Relaxed crystal structures

Cu4ZnO3 (P63/mmc), relaxed in r2SCAN:
{"group": "P6_3/mmc", "cell": {"a": 2.899, "c": 22.278}, "sites": [["Cu", "4e", 0, 0, 0.1933], ["Cu", "4f", "1/3", "2/3", 0.613], ["Zn", "2a", 0, 0, 0], ["O", "2c", "1/3", "2/3", 0.25], ["O", "4f", "1/3", "2/3", 0.0561]]}

Cu4ZnO3 (C2), relaxed in r2SCAN:
{"group": "C2", "cell": {"a": 9.508, "b": 5.706, "c": 7.444, "beta": 94.32}, "sites": [["Cu", "2a", 0, 0, 0], ["Cu", "2a", 0, 0.4985, 0], ["Cu", "4c", 0.1017, 0.1797, 0.3105], ["Cu", "4c", 0.1294, 0.4881, 0.678], ["Cu", "4c", 0.2498, 0.7383, 0.9823], ["Zn", "4c", 0.2367, 0.601, 0.3462], ["O", "4c", 0.0485, 0.4879, 0.247], ["O", "4c", 0.1634, 0.0014, 0.8723], ["O", "4c", 0.2019, 0.9359, 0.4247]]}

Cu4ZnO3 (R-3m), relaxed in r2SCAN:
{"group": "R-3m", "cell": {"a": 6.19, "c": 73.64}, "sites": [["Cu", "3a", 0, 0, 0], ["Cu", "9e", 0.5, 0, 0], ["Cu", "3b", 0, 0, 0.5], ["Cu", "9d", 0.5, 0, 0.5], ["O", "6c", 0, 0, 0.0277], ["O", "18h", 0.5053, 0.4947, 0.0246], ["Zn", "6c", 0, 0, 0.7022], ["Zn", "18h", 0.1746, 0.8254, 0.0352], ["O", "6c", 0, 0, 0.3842], ["O", "6c", 0, 0, 0.7294], ["Cu", "18h", 0.8308, 0.1692, 0.0712], ["Cu", "6c", 0, 0, 0.4082], ["O", "6c", 0, 0, 0.0772], ["O", "6c", 0, 0, 0.4329], ["Cu", "6c", 0, 0, 0.1024], ["Cu", "18h", 0.501, 0.499, 0.1044], ["O", "6c", 0, 0, 0.777], ["O", "6c", 0, 0, 0.1275], ["Cu", "18h", 0.1658, 0.8342, 0.1351], ["Cu", "6c", 0, 0, 0.802], ["O", "6c", 0, 0, 0.4751], ["O", "6c", 0, 0, 0.8269]]}

Cu4ZnO3 (P1), relaxed in r2SCAN:
{"group": "P1", "cell": {"a": 4.32, "b": 4.384, "c": 52.987, "alpha": 91.75, "beta": 89.78, "gamma": 89.51}, "sites": [["O", "1a", 0.02, 0.98, 0], ["O", "1a", 0.5228, 0.4708, -0.0062], ["Zn", "1a", 0.2781, 0.241, 0.02], ["Zn", "1a", 0.7623, 0.7279, 0.0197], ["O", "1a", 0.5185, -0.0075, 0.0429], ["O", "1a", 0.0181, 0.4944, 0.0428], ["Zn", "1a", 0.7699, 0.2498, 0.0655], ["Zn", "1a", 0.2643, 0.7541, 0.0656], ["O", "1a", 0.0158, 0.011, 0.0888], ["O", "1a", 0.5159, 0.5099, 0.0883], ["Zn", "1a", 0.2666, 0.271, 0.1113], ["Zn", "1a", 0.7627, 0.7667, 0.1113], ["O", "1a", 0.5135, 0.0267, 0.1343], ["O", "1a", 0.0134, 0.5281, 0.1343], ["Zn", "1a", 0.7706, 0.2765, 0.157], ["Zn", "1a", 0.2541, 0.7936, 0.1571], ["O", "1a", 0.009, 0.0435, 0.1813], ["O", "1a", 0.508, 0.5365, 0.1786], ["Zn", "1a", 0.252, 0.3156, 0.2016], ["Cu", "1a", 0.6825, 0.8076, 0.2028], ["O", "1a", 0.5617, 0.147, 0.2248], ["Cu", "1a", 0.8318, 0.402, 0.2409], ["Cu", "1a", 0.3461, 0.8822, 0.2441], ["O", "1a", 0.09, 0.6295, 0.2615], ["Cu", "1a", 0.338, 0.3866, 0.281], ["Cu", "1a", 0.8422, 0.8875, 0.2811], ["O", "1a", 0.5942, 0.1489, 0.3003], ["Cu", "1a", 0.8439, 0.4059, 0.3192], ["Cu", "1a", 0.3433, 0.9059, 0.3193], ["O", "1a", 0.0926, 0.6628, 0.3383], ["Cu", "1a", 0.3417, 0.4201, 0.3576], ["Cu", "1a", 0.8416, 0.9199, 0.3576], ["O", "1a", 0.5906, 0.1771, 0.3769], ["Cu", "1a", 0.8398, 0.434, 0.3959], ["Cu", "1a", 0.3398, 0.934, 0.3959], ["O", "1a", 0.0889, 0.6909, 0.4149], ["Cu", "1a", 0.3379, 0.4481, 0.4342], ["Cu", "1a", 0.838, 0.9481, 0.4342], ["O", "1a", 0.587, 0.2052, 0.4536], ["Cu", "1a", 0.8361, 0.4621, 0.4726], ["Cu", "1a", 0.3361, 0.9622, 0.4726], ["O", "1a", 0.0852, 0.7191, 0.4916], ["Cu", "1a", 0.3342, 0.4763, 0.5109], ["Cu", "1a", 0.8342, 0.9762, 0.5109], ["O", "1a", 0.5833, 0.2334, 0.5302], ["Cu", "1a", 0.8323, 0.4904, 0.5492], ["Cu", "1a", 0.3324, 0.9904, 0.5492], ["O", "1a", 0.0814, 0.7474, 0.5682], ["Cu", "1a", 0.3305, 0.5046, 0.5876], ["Cu", "1a", 0.8305, 1.0045, 0.5876], ["O", "1a", 0.5795, 0.2617, 0.6069], ["Cu", "1a", 0.8286, 0.5187, 0.6259], ["Cu", "1a", 0.3286, 1.0187, 0.6259], ["O", "1a", 0.0777, 0.7757, 0.6449], ["Cu", "1a", 0.3267, 0.5329, 0.6642], ["Cu", "1a", 0.8267, 1.0329, 0.6642], ["O", "1a", 0.5758, 0.2901, 0.6835], ["Cu", "1a", 0.8248, 0.5471, 0.7025], ["Cu", "1a", 0.3248, 1.0471, 0.7025], ["O", "1a", 0.0739, 0.8041, 0.7215], ["Cu", "1a", 0.3229, 0.5613, 0.7409], ["Cu", "1a", 0.823, 1.0613, 0.7409], ["O", "1a", 0.572, 0.3185, 0.7602], ["Cu", "1a", 0.821, 0.5755, 0.7792], ["Cu", "1a", 0.321, 1.0756, 0.7792], ["O", "1a", 0.07, 0.8326, 0.7982], ["Cu", "1a", 0.3191, 0.5898, 0.8175], ["Cu", "1a", 0.8191, 1.0898, 0.8175], ["O", "1a", 0.5682, 0.347, 0.8368], ["Cu", "1a", 0.8173, 0.6036, 0.8559], ["Cu", "1a", 0.3175, 1.104, 0.8559], ["O", "1a", 0.0661, 0.8612, 0.8748], ["Cu", "1a", 0.3159, 0.6187, 0.8941], ["Cu", "1a", -0.1857, 1.1203, 0.894], ["O", "1a", 0.5645, 0.3766, 0.9136], ["Cu", "1a", -0.2103, 0.6528, 0.9327], ["Cu", "1a", 0.2923, 1.1532, 0.9322], ["O", "1a", 0.0166, 0.9349, 0.9504], ["Zn", "1a", -0.2039, 1.2028, 0.9752], ["Cu", "1a", 0.2691, 0.6977, 0.9723]]}

Cu4ZnO3 (Pmmm), relaxed in r2SCAN:
{"group": "Pmmm", "cell": {"a": 2.96, "b": 2.952, "c": 102.626}, "sites": [["Cu", "1b", 0.5, 0, 0], ["O", "2q", 0, 0, 0.0123], ["Cu", "2r", 0, 0.5, 0.0247], ["O", "2q", 0, 0, 0.0371], ["Cu", "2s", 0.5, 0, 0.0494], ["O", "2q", 0, 0, 0.0618], ["Cu", "2r", 0, 0.5, 0.0741], ["O", "2q", 0, 0, 0.0865], ["Cu", "2s", 0.5, 0, 0.0989], ["O", "2q", 0, 0, 0.1112], ["Cu", "2r", 0, 0.5, 0.1236], ["O", "2q", 0, 0, 0.1359], ["Cu", "2s", 0.5, 0, 0.1483], ["O", "2q", 0, 0, 0.1606], ["Cu", "2r", 0, 0.5, 0.173], ["O", "2q", 0, 0, 0.1854], ["Cu", "2s", 0.5, 0, 0.1977], ["O", "2q", 0, 0, 0.21], ["Cu", "2r", 0, 0.5, 0.2224], ["O", "2q", 0, 0, 0.2349], ["Zn", "2s", 0.5, 0, 0.2471], ["O", "2t", 0.5, 0.5, 0.2595], ["Zn", "2r", 0, 0.5, 0.2718], ["O", "2q", 0, 0, 0.2842], ["Zn", "2s", 0.5, 0, 0.2965], ["O", "2t", 0.5, 0.5, 0.3088], ["Zn", "2r", 0, 0.5, 0.3212], ["O", "2q", 0, 0, 0.3335], ["Zn", "2s", 0.5, 0, 0.3459], ["O", "2t", 0.5, 0.5, 0.3581], ["Cu", "2r", 0, 0.5, 0.3705], ["Cu", "2s", 0.5, 0, 0.3841], ["Cu", "2r", 0, 0.5, 0.3966], ["Cu", "2s", 0.5, 0, 0.4098], ["Cu", "2r", 0, 0.5, 0.4225], ["Cu", "2s", 0.5, 0, 0.4355], ["Cu", "2r", 0, 0.5, 0.4483], ["Cu", "2s", 0.5, 0, 0.4613], ["Cu", "2r", 0, 0.5, 0.4742], ["Cu", "2s", 0.5, 0, 0.4871], ["Cu", "1g", 0, 0.5, 0.5]]}

Cu4ZnO3 (P2/m), relaxed in r2SCAN:
{"group": "P2/m", "cell": {"a": 2.973, "b": 2.937, "c": 41.067, "beta": 91.79}, "sites": [["Cu", "1a", 0, 0, 0], ["Cu", "1c", 0, 0, 0.5], ["Cu", "2m", 0.0277, 0, 0.0649], ["Cu", "2m", 0.0557, 0, 0.13], ["Cu", "2m", 0.0844, 0, 0.377], ["Cu", "2n", 0.3961, 0.5, 0.6848], ["Cu", "2n", 0.4579, 0.5, 0.5615], ["Cu", "2n", 0.4588, 0.5, 0.9036], ["Cu", "2n", 0.4862, 0.5, 0.9678], ["Zn", "2m", 0.1086, 0, 0.2536], ["Zn", "2n", 0.4181, 0.5, 0.8082], ["O", "2m", 0.3776, 0, 0.7159], ["O", "2m", 0.4034, 0, 0.5923], ["O", "2m", 0.4279, 0, 0.6536], ["O", "2m", 0.431, 0, 0.8389], ["O", "2m", 0.4876, 0, 0.4693], ["O", "2n", 0.0951, 0.5, 0.2225]]}

Cu4ZnO3 (Pmmm), relaxed in r2SCAN:
{"group": "Pmmm", "cell": {"a": 2.978, "b": 2.947, "c": 40.96}, "sites": [["Cu", "1b", 0.5, 0, 0], ["O", "2q", 0, 0, 0.0309], ["Zn", "2r", 0, 0.5, 0.0618], ["O", "2t", 0.5, 0.5, 0.0924], ["Cu", "2s", 0.5, 0, 0.1236], ["O", "2t", 0.5, 0.5, 0.1546], ["Cu", "2r", 0, 0.5, 0.1854], ["O", "2t", 0.5, 0.5, 0.2163], ["Zn", "2s", 0.5, 0, 0.2473], ["O", "2q", 0, 0, 0.2778], ["Cu", "2r", 0, 0.5, 0.3088], ["O", "2q", 0, 0, 0.3394], ["Cu", "2s", 0.5, 0, 0.3706], ["Cu", "2r", 0, 0.5, 0.404], ["Cu", "2s", 0.5, 0, 0.4353], ["Cu", "2r", 0, 0.5, 0.4679], ["Cu", "1d", 0.5, 0, 0.5]]}

Cu4ZnO3 (C2), relaxed in r2SCAN:
{"group": "C2", "cell": {"a": 4.145, "b": 101.511, "c": 4.268, "beta": 90.36}, "sites": [["O", "2a", 0, -0.0024, 0], ["O", "2b", 0, 0.5, 0.5], ["O", "2b", 0, 0.0234, 0.5], ["O", "2a", 0, 0.5235, 0], ["O", "2a", 0, 0.0482, 0], ["O", "2b", 0, 0.5483, 0.5], ["O", "2b", 0, 0.073, 0.5], ["O", "2a", 0, 0.573, 0], ["O", "2a", 0, 0.0978, 0], ["O", "2b", 0, 0.5978, 0.5], ["O", "2b", 0, 0.1226, 0.5], ["O", "2a", 0, 0.6226, 0], ["O", "2b", 0, 0.1476, 0.5], ["O", "2a", 0, 0.6476, 0], ["O", "2b", 0, 0.1724, 0.5], ["O", "2a", 0, 0.6724, 0], ["O", "2b", 0, 0.1974, 0.5], ["O", "2a", 0, 0.6974, 0], ["O", "2b", 0, 0.2222, 0.5], ["O", "2a", 0, 0.7222, 0], ["O", "2b", 0, 0.2472, 0.5], ["O", "2a", 0, 0.7472, 0], ["O", "2b", 0, 0.272, 0.5], ["O", "2a", 0, 0.772, 0], ["O", "2b", 0, 0.2969, 0.5], ["O", "2a", 0, 0.797, 0], ["O", "2b", 0, 0.3217, 0.5], ["O", "2a", 0, 0.8219, 0], ["O", "2b", 0, 0.346, 0.5], ["O", "2a", 0, 0.8471, 0], ["Zn", "4c", 0.2399, 0.0111, 0.2367], ["Zn", "4c", 0.2508, 0.0359, 0.7473], ["Zn", "4c", 0.2492, 0.0607, 0.249], ["Zn", "4c", 0.2501, 0.0855, 0.7498], ["Zn", "4c", 0.2499, 0.1103, 0.2499], ["Cu", "4c", 0.25, 0.1351, 0.75], ["Cu", "4c", 0.25, 0.16, 0.25], ["Cu", "4c", 0.25, 0.1849, 0.75], ["Cu", "4c", 0.25, 0.2098, 0.25], ["Cu", "4c", 0.25, 0.2347, 0.75], ["Cu", "4c", 0.2501, 0.2596, 0.2501], ["Cu", "4c", 0.2498, 0.2845, 0.7504], ["Cu", "4c", 0.2508, 0.3094, 0.251], ["Cu", "4c", 0.2484, 0.3342, 0.7555], ["Cu", "4c", 0.2634, 0.359, 0.292], ["Cu", "4c", 0.2477, 0.3724, 0.8091], ["Cu", "4c", 0.2515, 0.3846, 0.3169], ["Cu", "4c", 0.2482, 0.3975, 0.821], ["Cu", "4c", 0.2514, 0.4101, 0.3237], ["Cu", "4c", 0.2493, 0.4228, 0.8243], ["Cu", "4c", 0.251, 0.4355, 0.3241], ["Cu", "4c", 0.2489, 0.448, 0.8222], ["Cu", "4c", 0.2501, 0.4609, 0.3194], ["Cu", "4c", 0.2513, 0.4732, 0.8136], ["Cu", "4c", 0.2526, 0.4864, 0.3018]]}

Cu4ZnO3 (P21/c), relaxed in r2SCAN:
{"group": "P2_1/c", "cell": {"a": 24.384, "b": 5.748, "c": 5.684, "beta": 90.37}, "sites": [["Cu", "4e", 0.0002, 0.246, 0.25], ["Cu", "4e", 0.0943, 0.0007, 0.0029], ["Cu", "4e", 0.0943, 0.0006, 0.5034], ["Cu", "4e", 0.1892, 0.2422, 0.2565], ["Cu", "4e", 0.189, 0.7408, 0.2572], ["Cu", "4e", 0.2793, 0.0018, 0.5288], ["Cu", "4e", 0.283, -0.0018, 0.0083], ["Cu", "4e", 0.3596, 0.1728, 0.2878], ["Zn", "4e", 0.4046, 0.6158, 0.1784], ["Zn", "4e", 0.4667, 0.1103, 0.1737], ["O", "4e", 0.0468, 0.5046, 0.7518], ["O", "4e", 0.1419, 0.0084, 0.7544], ["O", "4e", 0.2357, 0.5095, 0.7615], ["O", "4e", 0.3321, 0.021, 0.7642], ["O", "4e", 0.4086, 0.5797, 0.8303], ["O", "4e", 0.4647, 0.0792, 0.8176]]}
